Relaxed crystal structures

BiMnTe2I (P3m1), relaxed in r2SCAN+rVV10:
{"group": "P3m1", "cell": {"a": 4.251, "c": 10.488}, "sites": [["Mn", "1a", 0, 0, 0], ["I", "1b", "1/3", "2/3", 0.8443], ["Te", "1c", "2/3", "1/3", 0.1486], ["Bi", "1b", "1/3", "2/3", 0.356], ["Te", "1a", 0, 0, 0.5233]]}

BiMnTe2I (R3m), relaxed in r2SCAN+rVV10:
{"group": "R3m", "cell": {"a": 4.257, "c": 31.283}, "sites": [["Mn", "3a", 0, 0, 0], ["I", "3a", "2/3", "1/3", 0.9478], ["Te", "3a", "1/3", "2/3", 0.0497], ["Bi", "3a", "2/3", "1/3", 0.1192], ["Te", "3a", 0, 0, 0.1751]]}

PbMnTeI2 (P3m1), relaxed in r2SCAN+rVV10:
{"group": "P3m1", "cell": {"a": 4.302, "c": 10.65}, "sites": [["Mn", "1a", 0, 0, 0], ["I", "1b", "1/3", "2/3", 0.8506], ["Te", "1c", "2/3", "1/3", 0.1469], ["Pb", "1b", "1/3", "2/3", 0.3406], ["I", "1a", 0, 0, 0.5298]]}

MnSbTe2I (P3m1), relaxed in r2SCAN+rVV10:
{"group": "P3m1", "cell": {"a": 4.201, "c": 10.407}, "sites": [["Mn", "1a", 0, 0, 0], ["I", "1b", "1/3", "2/3", 0.8414], ["Te", "1c", "2/3", "1/3", 0.1518], ["Sb", "1b", "1/3", "2/3", 0.3528], ["Te", "1a", 0, 0, 0.5158]]}

Tl2MnReCl6 (I4/m), relaxed in r2SCAN+rVV10:
{"group": "I4/m", "cell": {"a": 6.832, "c": 9.97}, "sites": [["Mn", "2a", 0, 0, 0], ["Re", "2b", 0, 0, 0.5], ["Tl", "4d", 0, 0.5, 0.25], ["Cl", "4e", 0, 0, 0.2578], ["Cl", "8h", 0.296, 0.21, 0]]}

Tl2MnTcCl6 (C2/m), relaxed in r2SCAN+rVV10:
{"group": "I2/m", "cell": {"a": 7.052, "b": 6.896, "c": 9.718, "beta": 90.62}, "sites": [["Mn", "2a", 0, 0, 0], ["Tc", "2c", 0, 0, 0.5], ["Tl", "4i", 0.5023, 0, 0.2484], ["Cl", "4i", 0.0564, 0, 0.2516], ["Cl", "8j", 0.2548, 0.2518, 0.9708]]}

MnSbTe2Br (P3m1), relaxed in r2SCAN+rVV10:
{"group": "P3m1", "cell": {"a": 4.143, "c": 10.095}, "sites": [["Mn", "1a", 0, 0, 0], ["Br", "1b", "1/3", "2/3", 0.8601], ["Te", "1c", "2/3", "1/3", 0.16], ["Sb", "1b", "1/3", "2/3", 0.3692], ["Te", "1a", 0, 0, 0.5396]]}
